Relaxed point defects in Ag2CdSiTeSe3 (P1)

Each is one defect in a periodic cell, named by the atoms that it adds and removes. Nearby atoms may have rearranged, and its site needn't be the most stable one. Unless it was free, the lattice is the bulk crystal's, which may come from another functional.

Cd in place of one Se atom (Ag12Cd7Se17Si6Te6, charge +2), loosely relaxed in r2SCAN:
48
Lattice="-3.0583 9.1921 5.703 3.013 -9.2929 5.8446 12.195 0.0171 -0.0486" pbc="T T T"
Ag 5.685 0.117 0.166
Se 4.359 -1.778 1.291
Te 7.724 1.548 1.307
Te 1.531 1.696 1.302
Se 10.686 -1.843 1.4
Cd 2.924 -0.148 2.882
Ag 5.925 3.159 2.88
Ag -0.116 3.261 2.917
Ag 5.966 -3.029 2.966
Cd 9.206 -0.273 2.982
Ag 12.238 -3.051 3.157
Se 4.848 1.154 4.22
Se 10.951 1.253 4.237
Se 7.447 4.705 4.341
Se 10.875 -4.968 4.355
Se 4.726 -4.889 4.392
Se 7.485 -1.576 4.507
Se 1.425 4.586 4.548
Se 1.446 -1.472 4.631
Si 6.162 -0.1 5.623
Ag 9.262 2.841 5.558
Si 0.039 6.052 5.627
Si 6.075 -6.208 5.699
Si 12.211 -6.23 5.703
Ag 9.216 -3.394 5.723
Si 0.033 -0.04 5.708
Ag 3.297 2.664 5.685
Si 6.264 6.155 5.669
Ag -2.8 8.751 5.782
Ag 3.201 -3.33 5.905
Se 7.372 1.436 6.842
Te 4.581 4.789 6.949
Se 7.404 -4.867 7.026
Se 13.481 -4.846 7.008
Se 1.306 1.4 6.959
Te 10.659 -1.425 7.076
Te -1.528 4.699 7.075
Te 4.582 -1.285 7.207
Cd 5.496 -3.608 8.3
Ag 9.212 0.529 8.342
Cd 5.996 2.979 8.542
Cd 12.107 -3.241 8.638
Ag 2.68 0.144 8.732
Cd -0.093 2.888 8.657
Se 1.787 -1.952 10.06
Se 4.315 1.632 10.108
Se 10.535 1.475 10.314
Cd 8.337 -0.83 10.797

Cd in place of one Se atom (Ag12Cd7Se17Si6Te6, charge -2), loosely relaxed in r2SCAN:
48
Lattice="-3.0583 9.1921 5.703 3.013 -9.2929 5.8446 12.195 0.0171 -0.0486" pbc="T T T"
Se 4.442 -1.646 1.137
Te 1.386 1.694 1.269
Te 7.647 1.654 1.304
Se 10.536 -1.842 1.375
Cd 3.029 -0.055 2.745
Ag 5.973 3.453 2.739
Ag 5.959 -2.822 2.934
Cd 9.157 -0.131 2.936
Ag -0.16 3.311 2.98
Ag 12.112 -3.001 3.127
Se 11.081 1.144 4.204
Se 4.823 1.34 4.159
Se 4.826 -4.905 4.306
Se 1.605 -1.48 4.379
Se 1.452 4.794 4.41
Se 10.758 -4.831 4.508
Se 7.476 -1.433 4.549
Se 7.637 4.374 4.575
Ag 2.988 -3.502 5.543
Si 6.052 0.017 5.581
Ag 9.551 2.624 5.647
Si 6.271 5.925 5.635
Si 12.219 -0.357 5.72
Ag 3.185 2.757 5.736
Si 0.054 6.07 5.659
Si 6.037 -6.186 5.8
Si 12.176 -6.133 5.776
Ag -2.839 8.635 5.861
Ag 9.152 -3.637 6.278
Se 7.227 1.591 6.782
Te 4.48 -1.444 6.883
Se 1.322 1.311 6.931
Se 13.418 -4.724 7.088
Te -1.477 4.696 7.127
Te 4.585 4.715 7.119
Se 7.013 -4.765 7.272
Te 10.122 -1.468 7.649
Ag 2.941 0.123 8.611
Cd -0.004 2.816 8.634
Ag 8.656 0.759 8.684
Cd 11.909 -3.247 8.815
Cd 5.91 2.908 8.778
Cd 5.573 -2.154 9.355
Cd 8.271 -1.789 9.786
Se 1.766 -1.945 10.072
Se 10.451 1.648 10.288
Se 4.326 1.524 10.378
Ag 6.406 -0.261 11.134

Cd in place of one Se atom (Ag12Cd7Se17Si6Te6, charge -4), loosely relaxed in r2SCAN:
48
Lattice="-3.0583 9.1921 5.703 3.013 -9.2929 5.8446 12.195 0.0171 -0.0486" pbc="T T T"
Se 4.518 -1.655 1.116
Te 1.575 1.743 1.136
Te 7.537 1.688 1.242
Se 10.578 -1.771 1.397
Cd 3.051 -0.036 2.687
Ag -0.036 3.261 2.841
Ag 5.865 -2.989 2.948
Cd 9.067 -0.085 2.855
Ag 6.142 3.504 2.886
Ag 12.064 -3.033 3.148
Se 11.075 1.14 4.057
Se 4.85 1.371 4.14
Se 4.843 -5.019 4.302
Se 1.618 -1.481 4.316
Se 1.41 4.79 4.396
Se 10.7 -4.857 4.511
Se 7.431 -1.45 4.452
Se 7.797 4.39 4.733
Ag 3.036 -3.527 5.443
Si 6.085 0.026 5.542
Si 12.203 -0.329 5.626
Ag 9.768 2.704 5.583
Si 0.066 6.117 5.637
Si 12.162 -6.153 5.748
Ag 3.232 2.859 5.705
Si 6.344 5.931 5.711
Si 6.448 -6.117 5.766
Ag -2.875 8.788 5.807
Ag 9.369 -3.59 6.399
Se 7.446 1.447 6.735
Te 4.416 -1.379 6.792
Se 1.27 1.401 6.769
Se 13.444 -4.751 7.038
Te 4.71 4.657 7.213
Te -1.413 4.754 7.169
Te 10.264 -1.312 7.772
Se 7.309 -4.206 7.898
Ag 2.673 0.064 8.487
Cd 6.004 2.65 8.721
Cd 0.004 2.775 8.656
Cd 11.874 -3.324 8.76
Ag 8.152 0.444 9.043
Cd 5.642 -2.33 9.096
Cd 8.267 -2.168 9.664
Se 1.709 -1.964 10.068
Se 4.272 1.285 10.119
Se 10.336 1.621 10.181
Ag 6.368 -0.435 10.984

Cd in place of one Se atom (Ag12Cd7Se17Si6Te6, charge +1, atomic moments summing to 0.5 μB), loosely relaxed in r2SCAN:
48
Lattice="-3.0583 9.1921 5.703 3.013 -9.2929 5.8446 12.195 0.0171 -0.0486" pbc="T T T"
Ag 5.925 0.007 0.014
Se 10.61 -1.761 1.291
Se 4.375 -1.699 1.266
Te 7.697 1.628 1.33
Te 1.517 1.719 1.332
Ag 5.958 -2.944 2.948
Cd 9.12 -0.24 2.901
Cd 2.905 -0.142 2.909
Ag 5.969 3.213 2.877
Ag -0.119 3.289 2.972
Ag 12.107 -2.958 3.067
Se 4.832 1.19 4.209
Se 10.974 1.18 4.21
Se 10.911 -4.954 4.364
Se 4.78 -4.869 4.387
Se 7.569 4.57 4.443
Se 7.491 -1.548 4.538
Se 1.454 4.642 4.549
Se 1.414 -1.514 4.634
Si 6.154 -0.053 5.616
Ag 9.447 2.783 5.592
Si 6.28 6.051 5.638
Si 12.233 -6.249 5.724
Si 0.036 -0.062 5.738
Ag 3.318 2.695 5.738
Si 0.062 6.086 5.653
Ag -2.819 8.825 5.71
Si 6.083 -6.171 5.761
Ag 9.27 -3.406 5.774
Ag 3.203 -3.369 5.873
Se 7.374 1.486 6.808
Se 13.496 -4.839 7.028
Se 1.293 1.408 6.978
Se 7.387 -4.795 7.089
Te 10.654 -1.416 7.145
Te 4.516 -1.258 7.126
Te -1.496 4.743 7.121
Te 4.62 4.757 7.053
Ag 9.068 0.479 8.42
Cd 5.675 -3.327 8.487
Cd 6.018 2.922 8.638
Cd 12.088 -3.289 8.683
Cd -0.094 2.902 8.717
Ag 2.702 0.182 8.769
Se 1.791 -1.952 10.063
Cd 7.815 -1.517 10.106
Se 4.323 1.622 10.216
Se 10.529 1.485 10.285

Cd in place of one Se atom (Ag12Cd7Se17Si6Te6, charge -3, atomic moments summing to 0.5 μB), loosely relaxed in r2SCAN:
48
Lattice="-3.0583 9.1921 5.703 3.013 -9.2929 5.8446 12.195 0.0171 -0.0486" pbc="T T T"
Se 4.51 -1.623 1.074
Te 1.37 1.725 1.289
Te 7.627 1.681 1.324
Se 10.589 -1.837 1.455
Cd 3.066 -0.051 2.688
Ag 5.984 3.497 2.754
Ag 5.956 -2.901 2.855
Cd 9.096 -0.143 2.933
Ag -0.257 3.283 3.042
Ag 12.138 -3.034 3.205
Se 4.811 1.39 4.134
Se 11.101 1.05 4.167
Se 4.777 -4.879 4.331
Se 1.64 -1.443 4.36
Se 1.403 4.768 4.4
Se 7.4 -1.457 4.498
Se 10.764 -4.835 4.566
Se 7.673 4.397 4.591
Ag 9.715 2.784 5.438
Si 6.08 0.076 5.543
Ag 3.024 -3.401 5.592
Si 0.067 6.123 5.62
Ag 3.183 2.837 5.716
Si 6.325 5.912 5.745
Si 6.011 -6.16 5.802
Si 12.204 -6.154 5.793
Si 12.248 -0.366 5.756
Ag -2.894 8.705 5.82
Ag 9.289 -3.675 6.438
Se 7.449 1.532 6.66
Te 4.436 -1.265 6.9
Se 1.297 1.394 6.904
Se 13.449 -4.716 7.085
Te -1.446 4.763 7.119
Te 4.701 4.606 7.224
Se 7.003 -4.719 7.274
Te 10.07 -1.406 7.736
Ag 2.817 0.213 8.665
Cd -0.049 2.831 8.657
Cd 11.873 -3.237 8.752
Cd 6.095 2.695 8.796
Ag 8.112 0.606 9.004
Cd 5.758 -2.424 9.073
Cd 8.28 -1.964 9.849
Se 1.736 -1.917 10.054
Se 10.375 1.629 10.206
Se 4.279 1.546 10.395
Ag 6.346 -0.313 10.974

Cd in place of one Se atom (Ag12Cd7Se17Si6Te6, charge -5, atomic moments summing to 0.5 μB), loosely relaxed in r2SCAN:
48
Lattice="-3.0583 9.1921 5.703 3.013 -9.2929 5.8446 12.195 0.0171 -0.0486" pbc="T T T"
Se 4.502 -1.659 1.088
Te 1.526 1.741 1.1
Te 7.577 1.689 1.245
Se 10.604 -1.813 1.423
Cd 3.06 0.008 2.608
Ag 5.886 -3.1 2.812
Cd 9.089 -0.106 2.841
Ag 0.014 3.206 2.897
Ag 6.214 3.492 2.869
Ag 12.149 -3.102 3.132
Se 11.071 1.123 4.075
Se 4.841 1.37 4.056
Se 4.756 -4.975 4.278
Se 7.436 -1.555 4.329
Se 1.638 -1.443 4.252
Se 1.424 4.824 4.385
Se 10.716 -4.679 4.672
Se 7.8 4.417 4.75
Ag 2.903 -3.527 5.447
Si 6.118 -0.023 5.393
Si 12.215 -0.37 5.604
Si 0.042 6.112 5.625
Si 6.378 -6.109 5.707
Ag 9.627 2.552 5.657
Ag 3.239 2.874 5.662
Ag 9.214 8.843 5.7
Si 12.18 -6.058 5.796
Si 6.324 5.901 5.766
Ag 9.387 -3.502 6.604
Se 7.425 1.344 6.648
Te 4.465 -1.441 6.686
Se 1.308 1.357 6.726
Te -1.432 4.684 7.11
Se 13.472 -4.735 7.154
Te 4.799 4.51 7.274
Te 10.259 -1.163 7.904
Se 7.332 -4.177 8.052
Ag 2.708 -0.067 8.394
Cd 0.044 2.746 8.578
Cd 11.81 -3.297 8.743
Cd 6.217 2.556 8.902
Cd 5.625 -2.244 9.085
Ag 8.187 0.54 9.109
Cd 8.234 -2.095 9.792
Se 4.135 1.324 10.05
Se 1.674 -1.963 10.082
Se 10.392 1.747 10.24
Ag 6.28 -0.289 10.943

Cd in place of one Te atom (Ag12Cd7Se18Si6Te5, charge +2), relaxed in r2SCAN:
48
Lattice="-3.0583 9.1921 5.703 3.013 -9.2929 5.8446 12.195 0.0171 -0.0486" pbc="T T T"
Se 4.22 -1.364 1.092
Se 10.395 -1.716 1.304
Te 7.643 1.754 1.371
Ag 5.966 -2.437 2.701
Ag 5.904 3.415 2.836
Ag 11.994 -2.923 2.951
Cd 8.975 -0.141 2.967
Ag -0.486 3.397 3.382
Cd 3.472 -0.712 3.537
Se 4.894 -4.614 4.137
Se 11.001 1.113 4.212
Se 4.985 1.263 4.341
Se 10.994 -4.983 4.362
Se 7.509 4.592 4.515
Se 1.326 -1.641 4.648
Se 7.49 -1.527 4.634
Se 1.394 4.717 4.592
Se 7.338 -7.539 4.817
Ag 8.934 8.536 5.285
Si -0.003 6.182 5.649
Si 5.939 -5.989 5.715
Ag 9.377 2.655 5.657
Si 6.14 6.023 5.668
Si 12.264 -6.235 5.786
Ag 9.301 -3.52 5.803
Ag 3.311 -3.292 5.758
Si 0.09 -0.079 5.775
Si 6.243 -0.011 5.826
Ag 3.369 2.678 5.839
Ag 3.501 8.71 5.905
Cd 3.61 -6.646 6.567
Se 1.321 1.417 6.983
Te -1.597 4.801 7.029
Se 13.615 -4.81 7.077
Se 7.273 -4.695 7.079
Te 10.69 -1.453 7.103
Se 7.494 1.4 7.148
Te 4.564 -1.276 7.238
Te 4.529 4.779 7.164
Cd -0.007 3.117 8.57
Cd 5.934 -3.162 8.797
Cd 12.075 -3.207 8.814
Ag 9.138 0.111 8.785
Ag 2.914 0.395 8.762
Cd 5.898 2.892 8.798
Se 1.807 -1.795 10.014
Se 7.951 -1.941 10.073
Se 10.758 1.641 10.355

Cd in place of one Te atom (Ag12Cd7Se18Si6Te5, charge -2), loosely relaxed in r2SCAN:
48
Lattice="-3.0583 9.1921 5.703 3.013 -9.2929 5.8446 12.195 0.0171 -0.0486" pbc="T T T"
Cd 1.217 1.744 1.082
Se 10.359 -1.805 1.292
Te 7.683 1.734 1.26
Se 3.965 -1.301 1.392
Ag 5.916 -2.559 2.605
Ag 5.892 3.278 2.82
Cd 9.135 -0.041 2.876
Ag 12.099 -2.847 2.976
Cd 2.448 0.442 3.242
Ag 0.909 2.605 3.752
Se 4.91 -4.647 4.148
Se 5.044 1.097 4.144
Se 10.954 -4.911 4.314
Se 7.572 -1.546 4.44
Se 7.423 4.688 4.415
Se 10.868 1.26 4.463
Se 1.386 5.02 4.593
Se 1.32 -1.532 4.733
Ag 3.182 2.52 5.413
Si 6.251 -0.09 5.633
Si 6.027 6.041 5.636
Si 12.295 -6.219 5.667
Si 5.953 -6.051 5.721
Ag 9.319 -3.368 5.694
Ag 9.13 2.869 5.748
Si -0.089 6.397 5.656
Ag 3.17 -3.506 5.785
Si 12.15 -0.101 5.824
Ag 2.976 8.925 5.819
Ag 9.068 8.885 5.806
Se 7.434 -4.695 6.975
Te 4.588 -1.392 7.04
Te 4.39 4.63 6.956
Te -1.539 4.831 7.034
Se 13.702 -5.085 7.095
Se 1.292 1.303 7.104
Se 7.435 1.296 7.058
Te 10.664 -1.524 7.256
Cd 12.247 -3.435 8.604
Cd 6.025 -3.202 8.63
Cd 5.95 2.945 8.631
Cd -0.008 3.092 8.639
Ag 8.945 0.035 8.794
Ag 2.991 0.11 8.776
Se 1.543 -1.754 10.07
Se 10.55 1.612 10.107
Se 7.722 -1.838 10.219
Se 4.374 1.687 10.318

Cd in place of one Te atom (Ag12Cd7Se18Si6Te5, charge +1, atomic moments summing to 0.5 μB), relaxed in r2SCAN:
48
Lattice="-3.0583 9.1921 5.703 3.013 -9.2929 5.8446 12.195 0.0171 -0.0486" pbc="T T T"
Se 4.338 -1.523 1.192
Cd 1.443 1.689 1.317
Se 10.403 -1.696 1.355
Te 7.655 1.797 1.393
Ag 5.906 -2.725 2.878
Cd 8.954 -0.127 2.945
Ag 12.051 -2.892 2.995
Cd 2.901 -0.205 3.035
Ag 5.913 3.355 2.961
Ag -0.32 3.264 3.181
Se 4.848 -4.786 4.279
Se 4.825 1.242 4.253
Se 10.922 1.167 4.274
Se 11.009 -4.953 4.363
Se 1.39 4.733 4.482
Se 7.495 4.706 4.526
Se 7.447 -1.506 4.603
Se 1.364 -1.55 4.67
Ag 9.074 8.818 5.579
Si 6.104 -6.065 5.726
Si 6.124 -0.014 5.723
Ag 3.215 2.786 5.689
Ag 9.331 2.767 5.692
Si 6.116 6.122 5.675
Si 0.036 6.177 5.658
Ag 3.264 9.031 5.651
Si 12.29 -6.207 5.808
Ag 3.266 -3.384 5.839
Ag 9.361 -3.408 5.768
Si 0.042 -0.055 5.778
Se 1.31 1.419 6.997
Se 7.429 1.39 7.012
Se 13.602 -4.802 7.1
Se 7.41 -4.714 7.057
Te -1.525 4.796 7.085
Te 4.538 4.77 7.112
Te 10.668 -1.387 7.166
Te 4.539 -1.325 7.186
Cd 6.01 -3.157 8.712
Cd 12.12 -3.208 8.746
Ag 2.873 0.278 8.744
Cd 6.009 2.95 8.676
Cd -0.067 2.998 8.663
Ag 9.02 0.195 8.774
Se 1.746 -1.764 10.145
Se 7.872 -1.842 10.118
Se 10.65 1.583 10.345
Se 4.406 1.628 10.351

Cd in place of one Te atom (Ag12Cd7Se18Si6Te5, charge -1, atomic moments summing to 0.5 μB), relaxed in r2SCAN:
48
Lattice="-3.0583 9.1921 5.703 3.013 -9.2929 5.8446 12.195 0.0171 -0.0486" pbc="T T T"
Cd 1.33 1.739 1.095
Se 10.386 -1.771 1.302
Te 7.658 1.737 1.278
Se 4.012 -1.355 1.355
Ag 5.934 -2.565 2.63
Ag 5.895 3.312 2.813
Cd 9.068 -0.07 2.888
Ag 12.097 -2.876 2.98
Cd 2.473 0.328 3.217
Ag 0.871 2.533 3.733
Se 4.889 -4.641 4.13
Se 4.946 1.165 4.174
Se 10.981 -4.912 4.348
Se 10.847 1.224 4.435
Se 7.428 4.699 4.421
Se 7.512 -1.522 4.481
Se 1.406 4.954 4.534
Se 1.32 -1.559 4.738
Si 5.957 -6.061 5.64
Si 6.177 -0.067 5.649
Ag 3.172 2.574 5.551
Si 6.058 6.081 5.629
Si 12.3 -6.207 5.734
Ag 9.289 -3.395 5.721
Ag 9.129 2.845 5.727
Si -0.047 6.323 5.656
Ag 9.042 8.908 5.661
Ag 3.161 -3.536 5.806
Si 12.133 -0.121 5.798
Ag 2.999 8.928 5.792
Se 7.377 -4.727 6.967
Se 7.417 1.304 7.043
Te 4.45 4.686 6.996
Te -1.555 4.812 7.016
Te 4.548 -1.397 7.051
Se 1.261 1.327 7.061
Se 13.704 -5.075 7.164
Te 10.654 -1.527 7.249
Cd 12.247 -3.393 8.638
Cd 6.045 -3.161 8.626
Cd 5.991 2.963 8.637
Cd -0.027 3.09 8.636
Ag 2.967 0.169 8.725
Ag 8.984 0.094 8.781
Se 1.618 -1.749 10.091
Se 7.757 -1.811 10.197
Se 10.59 1.617 10.181
Se 4.385 1.686 10.282

Cd in place of one Ag atom (Ag11Cd7Se18Si6Te6, charge +1), loosely relaxed in r2SCAN:
48
Lattice="-3.0583 9.1921 5.703 3.013 -9.2929 5.8446 12.195 0.0171 -0.0486" pbc="T T T"
Se 10.461 -1.667 1.222
Se 4.348 -1.671 1.277
Te 7.671 1.679 1.293
Te 1.51 1.739 1.35
Cd 2.9 -0.129 2.892
Cd 9.1 -0.136 2.944
Cd 5.962 3.202 2.893
Ag -0.165 3.298 2.945
Ag 5.901 -2.89 2.998
Ag 12.019 -2.861 2.973
Se 10.887 -4.881 4.336
Se 4.771 1.249 4.315
Se 10.944 1.263 4.257
Se 4.822 -4.915 4.374
Se 7.459 -1.47 4.535
Se 1.373 4.686 4.513
Se 7.474 4.694 4.472
Se 1.378 -1.484 4.581
Si 6.091 6.142 5.643
Ag 3.118 8.907 5.65
Si 12.215 -6.151 5.71
Si 0.029 -0.039 5.726
Si 6.149 -0.019 5.708
Ag 9.331 2.759 5.715
Si 0.018 6.115 5.671
Ag -2.917 8.917 5.695
Si 6.104 -6.232 5.751
Ag 3.164 -3.39 5.781
Ag 9.251 -3.353 5.761
Ag 3.131 2.79 5.752
Se 13.476 -4.765 7.03
Se 1.286 1.373 7.036
Se 7.409 1.406 6.985
Se 7.37 -4.77 7.077
Te 4.547 -1.365 7.115
Te 10.638 -1.365 7.116
Te -1.55 4.767 7.123
Te 4.542 4.778 7.087
Cd 12.088 -3.182 8.672
Ag 2.853 0.151 8.74
Ag 8.962 0.185 8.712
Cd -0.121 2.933 8.693
Cd 5.979 2.94 8.653
Cd 5.924 -3.174 8.75
Se 1.749 -1.875 10.114
Se 7.841 -1.856 10.072
Se 4.414 1.553 10.299
Se 10.495 1.582 10.288

Cd in place of one Si atom (Ag12Cd7Se18Si5Te6, charge -2), relaxed in r2SCAN:
48
Lattice="-3.0583 9.1921 5.703 3.013 -9.2929 5.8446 12.195 0.0171 -0.0486" pbc="T T T"
Se 4.322 -1.568 1.203
Se 10.457 -1.671 1.302
Te 7.628 1.768 1.368
Te 1.351 1.595 1.48
Ag 5.86 -2.846 2.884
Cd 9.035 -0.087 2.911
Ag 12.039 -2.885 3.014
Cd 2.858 -0.123 2.956
Ag -0.167 3.308 2.991
Ag 5.97 3.277 3.056
Se 4.673 -4.753 4.184
Se 10.885 -4.905 4.339
Se 4.824 1.192 4.287
Se 10.897 1.238 4.295
Se 7.473 -1.521 4.487
Se 1.391 4.738 4.51
Se 7.528 4.71 4.578
Se 1.353 -1.513 4.665
Si 0.028 6.18 5.633
Ag 3.193 9.011 5.588
Si 12.192 -6.181 5.743
Ag 3.098 -3.458 5.733
Si 6.128 -0.102 5.67
Ag 3.203 2.751 5.719
Ag 9.29 2.761 5.698
Si 6.135 6.121 5.7
Ag -2.914 8.832 5.739
Cd 6.149 -6.244 5.771
Ag 9.3 -3.369 5.83
Si 0.005 -0.034 5.751
Se 7.423 1.329 6.929
Se 1.253 1.423 7.002
Te -1.585 4.823 7.03
Se 13.441 -4.768 7.068
Te 4.569 -1.471 7.085
Te 4.569 4.747 7.109
Te 10.641 -1.349 7.161
Se 7.571 -4.647 7.267
Ag 2.866 0.148 8.586
Cd 6.004 2.847 8.631
Cd 6.063 -3.186 8.749
Cd 12.04 -3.213 8.726
Ag 8.933 0.192 8.748
Cd -0.153 3.038 8.664
Se 1.748 -1.848 10.043
Se 4.585 1.321 10.094
Se 7.893 -1.833 10.181
Se 10.497 1.611 10.273

Cd in place of one Si atom (Ag12Cd7Se18Si5Te6, charge -1, atomic moments summing to 0.7 μB), loosely relaxed in r2SCAN:
48
Lattice="-3.0583 9.1921 5.703 3.013 -9.2929 5.8446 12.195 0.0171 -0.0486" pbc="T T T"
Se 4.316 -1.575 1.205
Se 10.449 -1.666 1.302
Te 7.624 1.773 1.362
Te 1.351 1.586 1.486
Ag 5.872 -2.854 2.852
Cd 9.021 -0.102 2.914
Ag 12.028 -2.878 3.013
Cd 2.867 -0.129 2.971
Ag -0.186 3.301 2.99
Ag 5.986 3.288 3.04
Se 4.668 -4.716 4.215
Se 10.88 -4.904 4.334
Se 4.83 1.208 4.278
Se 10.9 1.237 4.28
Se 7.453 -1.528 4.491
Se 1.378 4.725 4.507
Se 7.524 4.718 4.569
Se 1.349 -1.508 4.662
Si 0.018 6.173 5.632
Ag 3.193 9.016 5.615
Si 12.193 -6.185 5.721
Ag 3.089 -3.415 5.749
Si 6.143 -0.07 5.661
Ag 3.208 2.748 5.711
Ag 9.304 2.765 5.691
Si 6.132 6.121 5.707
Ag -2.914 8.827 5.744
Cd 6.139 -6.236 5.776
Ag 9.298 -3.358 5.812
Si 0.003 -0.027 5.754
Se 7.438 1.338 6.935
Se 1.261 1.428 7.005
Te -1.594 4.824 7.036
Se 13.45 -4.782 7.052
Te 4.604 -1.471 7.1
Te 4.575 4.726 7.116
Te 10.639 -1.35 7.153
Se 7.576 -4.644 7.255
Ag 2.872 0.111 8.559
Cd 6.013 2.835 8.647
Cd 12.046 -3.208 8.716
Ag 8.943 0.182 8.75
Cd -0.149 3.047 8.673
Cd 6.074 -3.208 8.779
Se 1.739 -1.843 10.05
Se 4.56 1.286 10.097
Se 7.879 -1.827 10.194
Se 10.505 1.606 10.267

Si in place of one Se atom (Ag12Cd6Se17Si7Te6, charge -2), loosely relaxed in r2SCAN:
48
Lattice="-3.0583 9.1921 5.703 3.013 -9.2929 5.8446 12.195 0.0171 -0.0486" pbc="T T T"
Se 4.38 -1.62 1.196
Se 10.505 -1.706 1.33
Te 1.5 1.727 1.339
Te 7.592 1.798 1.373
Cd 9.032 -0.105 2.85
Ag 5.934 -2.864 2.911
Cd 2.961 -0.127 2.894
Ag -0.24 3.28 2.917
Ag 5.909 3.44 2.931
Ag 12.027 -2.953 3.05
Se 10.936 1.209 4.246
Se 4.838 -4.943 4.299
Se 4.809 1.28 4.265
Se 10.814 -4.893 4.403
Se 7.446 -1.445 4.524
Se 1.319 4.677 4.466
Se 1.417 -1.497 4.563
Se 7.529 4.625 4.591
Ag 3.441 8.803 5.521
Si 6.115 6.215 5.567
Si 6.114 -6.246 5.719
Ag 3.198 -3.432 5.742
Si 0.018 -0.106 5.735
Si 6.087 -0.015 5.688
Ag 3.167 2.821 5.731
Ag 9.35 2.765 5.657
Si 0.025 6.124 5.652
Ag 9.234 8.909 5.707
Si 12.177 -6.155 5.765
Ag 9.241 -3.337 5.926
Se 7.375 1.427 6.944
Se 7.284 -4.794 7.038
Se 13.436 -4.7 7.03
Se 1.305 1.356 6.999
Te 4.579 -1.447 7.11
Te -1.517 4.761 7.13
Te 4.602 4.767 7.091
Te 10.563 -1.279 7.249
Cd 11.929 -3.228 8.74
Ag 2.871 0.076 8.676
Cd -0.104 2.896 8.679
Cd 5.916 2.888 8.679
Cd 6.143 -3.123 8.939
Ag 8.712 0.203 8.868
Si 7.955 -1.802 9.967
Se 1.693 -1.896 10.116
Se 4.39 1.462 10.322
Se 10.456 1.619 10.277

Si in place of one Se atom (Ag12Cd6Se17Si7Te6, charge -1, atomic moments summing to 0.5 μB), loosely relaxed in r2SCAN:
48
Lattice="-3.0583 9.1921 5.703 3.013 -9.2929 5.8446 12.195 0.0171 -0.0486" pbc="T T T"
Se 4.432 -1.605 1.155
Se 10.533 -1.713 1.331
Te 1.524 1.718 1.334
Te 7.648 1.783 1.392
Ag 5.902 -2.873 2.927
Cd 2.975 -0.146 2.894
Cd 9.058 -0.142 2.879
Ag -0.232 3.24 2.911
Ag 5.893 3.335 2.94
Ag 12.041 -2.945 3.074
Se 4.822 -4.933 4.322
Se 10.898 1.242 4.29
Se 4.788 1.263 4.302
Se 10.827 -4.893 4.402
Se 7.437 -1.466 4.525
Se 1.308 4.663 4.459
Se 7.512 4.656 4.511
Se 1.38 -1.462 4.605
Si 0.044 6.137 5.644
Si 6.153 6.166 5.619
Si 6.118 -6.228 5.721
Si 12.195 -6.17 5.745
Si 6.094 -0.03 5.701
Ag 3.146 2.832 5.718
Ag 9.298 2.829 5.683
Ag -2.963 8.911 5.736
Ag 3.197 -3.416 5.767
Si 0.003 -0.043 5.753
Ag 9.24 -3.306 5.864
Se 7.343 -4.81 7.023
Se 13.473 -4.736 7.01
Se 1.295 1.376 7.025
Se 7.416 1.378 6.97
Te 4.596 -1.456 7.132
Te -1.508 4.797 7.131
Te 4.592 4.775 7.087
Te 10.59 -1.29 7.233
Cd 5.979 2.916 8.636
Cd 12.023 -3.227 8.7
Ag 2.871 0.068 8.671
Cd -0.123 2.919 8.69
Cd 6.125 -3.219 8.865
Ag 8.633 0.063 8.966
Se 1.707 -1.881 10.117
Si 7.811 -1.866 10.101
Se 4.381 1.522 10.245
Se 10.446 1.592 10.248
Ag 6.363 -0.217 11.251

Si in place of one Te atom (Ag12Cd6Se18Si7Te5, charge -2), loosely relaxed in r2SCAN:
48
Lattice="-3.0583 9.1921 5.703 3.013 -9.2929 5.8446 12.195 0.0171 -0.0486" pbc="T T T"
Se 10.546 -1.586 1.136
Si 1.352 1.777 1.238
Se 4.322 -1.679 1.328
Te 7.592 1.769 1.334
Cd 2.695 0.187 2.633
Ag 0.126 3.227 2.711
Cd 9.148 -0.039 2.845
Ag 5.927 -2.898 3.014
Ag 12.043 -2.801 2.956
Ag 5.84 3.256 2.972
Se 10.838 -4.817 4.33
Se 4.776 1.178 4.298
Se 10.964 1.31 4.28
Se 4.837 -4.914 4.366
Se 7.517 -1.414 4.487
Se 1.404 4.607 4.53
Se 7.441 4.682 4.505
Se 1.414 -1.419 4.562
Si 12.139 -6.117 5.722
Ag 3.146 -3.409 5.743
Si 0.028 -0.049 5.725
Si 6.136 -0.022 5.682
Ag 3.188 2.712 5.741
Ag 9.309 2.761 5.732
Si 0.092 6.068 5.693
Si 6.136 6.164 5.668
Ag 3.055 8.975 5.676
Ag 9.158 -3.339 5.803
Ag -2.404 8.955 5.801
Si 5.925 -6.368 5.893
Se 7.345 -4.843 7.044
Se 13.427 -4.752 7.045
Se 7.388 1.401 7.007
Te 4.598 -1.421 7.14
Te 10.623 -1.354 7.147
Se 1.265 1.356 7.08
Te -1.52 4.747 7.141
Te 4.57 4.776 7.092
Cd 6.002 -3.308 8.725
Cd 12.01 -3.244 8.699
Cd 5.943 2.92 8.703
Ag 2.872 0.115 8.751
Ag 8.924 0.194 8.762
Cd -0.113 2.933 8.797
Se 1.82 -2.027 10.048
Se 7.805 -1.859 10.13
Se 4.375 1.557 10.307
Se 10.425 1.617 10.33
